Relaxed surfaces of Ba3Zr3O8 (P4/mmm)

Miller indices refer to the conventional cell with roughly a = 4.2 Å, c = 12.6 Å. A slab's termination, or an adsorbate's site, needn't be the most stable one. Unless it was free, the lattice is the bulk crystal's, which may come from another functional.

A (001) slab with Ba beyond the crystal's formula (Ba4O8Zr3), relaxed in r2SCAN:
15
Lattice="4.202 0 0 0 4.202 0 0 0 28.3427" pbc="T T F"
Ba 2.101 2.101 7.898
O 2.101 0 9.881
O 0 2.101 9.881
Zr 0 0 9.973
O 0 0 12.049
Ba 2.101 2.101 12.086
Zr 0 0 14.171
O 2.101 0 14.171
O 0 2.101 14.171
O 0 0 16.293
Ba 2.101 2.101 16.257
Zr 0 0 18.37
O 2.101 0 18.462
O 0 2.101 18.462
Ba 2.101 2.101 20.445

A (001) slab with Ba2ZrO4 beyond the crystal's formula (Ba5O12Zr4), relaxed in r2SCAN:
21
Lattice="4.202 0 0 0 4.202 0 0 0 32.5591" pbc="T T F"
O 0 0 7.906
Ba 2.101 2.101 7.988
Zr 0 0 9.919
O 2.101 0 9.982
O 0 2.101 9.982
O 0 0 12.108
Ba 2.101 2.101 12.099
Zr 0 0 14.166
O 2.101 0 14.233
O 0 2.101 14.233
Ba 2.101 2.101 16.28
O 2.101 0 18.326
O 0 2.101 18.326
Zr 0 0 18.393
O 0 0 20.451
Ba 2.101 2.101 20.46
Zr 0 0 22.64
O 2.101 0 22.578
O 0 2.101 22.578
Ba 2.101 2.101 24.572
O 0 0 24.654

A (001) slab with Ba3Zr2O4 beyond the crystal's formula (Ba6O12Zr5), relaxed in r2SCAN:
23
Lattice="4.202 0 0 0 4.202 0 0 0 36.6691" pbc="T T F"
Ba 2.101 2.101 8.162
O 2.101 0 10.066
O 0 2.101 10.066
Zr 0 0 10.194
Ba 2.101 2.101 12.142
Zr 0 0 14.136
O 2.101 0 14.107
O 0 2.101 14.107
O 0 0 16.226
Ba 2.101 2.101 16.239
Zr 0 0 18.335
O 2.101 0 18.335
O 0 2.101 18.335
O 0 0 20.443
Ba 2.101 2.101 20.43
Zr 0 0 22.533
O 2.101 0 22.562
O 0 2.101 22.562
Ba 2.101 2.101 24.527
Zr 0 0 26.475
O 2.101 0 26.603
O 0 2.101 26.603
Ba 2.101 2.101 28.508
